Relaxed crystal structures

YPt2Al (Pnma), relaxed in r2SCAN:
{"group": "Pnma", "cell": {"a": 7.251, "b": 7.034, "c": 5.704}, "sites": [["Y", "4c", 0.0255, 0.25, 0.1487], ["Pt", "8d", 0.1843, 0.0513, 0.5864], ["Al", "4c", 0.3847, 0.25, 0.8552]]}

ScPt2Al (P63/mmc), relaxed in r2SCAN:
{"group": "P6_3/mmc", "cell": {"a": 4.231, "c": 8.755}, "sites": [["Sc", "2c", "1/3", "2/3", 0.25], ["Al", "2a", 0, 0, 0], ["Pt", "4f", "1/3", "2/3", 0.5895]]}

ScPt2Al (Pnma), relaxed in r2SCAN:
{"group": "Pnma", "cell": {"a": 9.254, "b": 5.842, "c": 4.705}, "sites": [["Sc", "4c", 0.122, 0.25, 0.1975], ["Pt", "8d", 0.1266, 0.0009, 0.6953], ["Al", "4c", 0.3698, 0.25, 0.7105]]}

ScPt2Al (Pnma), relaxed in r2SCAN:
{"group": "Pnma", "cell": {"a": 6.651, "b": 7.056, "c": 5.72}, "sites": [["Sc", "4c", 0.0216, 0.25, 0.1711], ["Pt", "8d", 0.2059, 0.0481, 0.5617], ["Al", "4c", 0.3956, 0.25, 0.8441]]}
